Relaxed surfaces of BiBa3C4O12Rb4SeF3 (Pmm2)

Miller indices refer to the conventional cell with roughly a = 5.5 Å, b = 5.2 Å, c = 18.9 Å. A slab's termination, or an adsorbate's site, needn't be the most stable one. Unless it was free, the lattice is the bulk crystal's, which may come from another functional.

A (010) slab (6 Ba, 2 Bi, 8 C, 6 F, 24 O, 8 Rb and 2 Se atoms), relaxed in r2SCAN+rVV10 with the first 28 atoms held:
56
Lattice="5.3996 0 0 0 18.7185 0 0 0 23.7967" pbc="T T F"
O 1.113 2.322 10.582
O 4.286 2.322 10.582
C 0 2.971 10.582
O 0 4.264 10.582
Ba 2.7 4.59 10.582
O 1.58 7.09 10.582
O 3.819 7.09 10.582
C 2.7 7.734 10.582
O 2.7 9.028 10.582
Ba 0 9.334 10.582
O 1.121 11.848 10.582
O 4.279 11.848 10.582
C 0 12.485 10.582
O 0 13.782 10.582
Ba 2.7 14.117 10.582
O 1.578 16.641 10.582
O 3.822 16.641 10.582
C 2.7 17.289 10.582
O 2.7 18.57 10.582
Bi 0 18.674 10.582
Rb 2.7 1.645 13.214
F 2.7 4.738 13.214
Rb 0 6.195 13.214
F 0 9.366 13.214
Rb 2.7 10.913 13.214
F 2.7 13.877 13.214
Rb 0 15.213 13.214
Se 0 18.396 13.214
Se 0 18.631 7.942
Rb 2.7 1.821 8.136
F 2.7 4.842 8.128
F 0 9.357 8.112
F 2.7 13.805 8.132
Rb 0 15.303 8.119
Rb 0 6.229 8.247
Rb 2.7 10.904 8.265
O 0 4.09 15.342
O 2.7 8.912 15.369
C 0 2.811 15.503
C 2.7 7.627 15.485
O 1.109 2.163 15.595
O 4.291 2.163 15.595
O 1.582 6.985 15.554
O 3.818 6.985 15.554
O 1.119 11.763 15.573
O 4.28 11.763 15.573
C 0 12.401 15.576
O 0 13.695 15.598
Ba 2.7 4.483 15.666
Ba 0 9.248 15.662
Ba 2.7 14.013 15.73
O 1.577 16.555 15.764
O 3.822 16.555 15.764
C 2.7 17.203 15.763
O 2.7 18.48 15.778
Bi 0 18.563 15.804

A (011) slab (9 Ba, 3 Bi, 12 C, 9 F, 36 O, 12 Rb and 3 Se atoms), relaxed in r2SCAN+rVV10 with the first 38 atoms held:
84
Lattice="5.3996 0 0 0 19.4447 0 0 0 30.8752" pbc="T T F"
O 2.7 8.691 12.254
Ba 0 8.985 12.337
Se 0 18.422 12.257
Rb 2.7 0.871 12.789
O 1.121 11.406 13.018
O 4.279 11.406 13.018
C 0 12.018 13.19
O 0 13.267 13.541
F 2.7 3.848 13.627
Ba 2.7 13.589 13.632
Rb 0 5.251 14.021
O 1.578 16.02 14.316
O 3.822 16.02 14.316
C 2.7 16.643 14.491
O 2.7 17.877 14.838
F 0 8.304 14.88
Bi 0 17.976 14.866
Rb 2.7 9.793 15.299
O 1.113 0.81 15.507
O 4.286 0.81 15.507
C 0 1.435 15.682
O 0 2.68 16.032
Ba 2.7 2.994 16.121
F 2.7 12.646 16.101
Rb 0 13.933 16.463
O 1.58 5.4 16.798
O 3.819 5.4 16.798
C 2.7 6.02 16.972
O 2.7 7.265 17.322
Se 0 16.997 17.325
Ba 0 7.56 17.405
Rb 2.7 18.89 17.857
O 1.121 9.98 18.086
O 4.279 9.98 18.086
C 0 10.593 18.258
O 0 11.842 18.609
F 2.7 2.423 18.695
Ba 2.7 12.164 18.7
O 0 14.579 8.537
Ba 2.7 14.913 8.816
C 0 13.356 9.018
F 2.7 5.873 9.121
Rb 0 6.661 9.285
O 1.121 12.802 9.271
O 4.278 12.802 9.271
O 1.575 17.496 9.338
O 3.824 17.496 9.338
C 2.7 18.103 9.534
Bi 0 19.385 9.847
F 0 9.219 9.895
O 2.7 19.327 9.916
Rb 2.7 10.654 10.016
O 1.105 2.057 10.728
O 4.294 2.057 10.728
C 0 2.682 10.949
Ba 2.7 4.396 11.063
O 0 3.901 11.36
F 2.7 14.78 11.365
Rb 0 15.315 11.43
O 1.584 6.745 12.133
O 3.816 6.745 12.133
C 2.7 7.391 12.173
Rb 0 3.687 18.722
O 1.578 14.559 19.699
O 3.822 14.559 19.699
C 2.7 15.186 19.861
Rb 2.7 8.625 19.969
F 0 7.453 20.123
Bi 0 16.408 20.227
O 2.7 16.424 20.179
C 0 0.167 20.807
O 0 1.473 20.794
O 1.119 18.981 20.82
O 4.281 18.981 20.82
Ba 2.7 1.755 21.014
F 2.7 11.154 21.013
O 1.584 4.358 21.333
O 3.816 4.358 21.333
Rb 0 12.603 21.429
C 2.7 4.964 21.529
O 2.7 6.195 21.962
Ba 0 6.24 22.161
Se 0 15.63 22.808
Rb 2.7 17.474 22.772
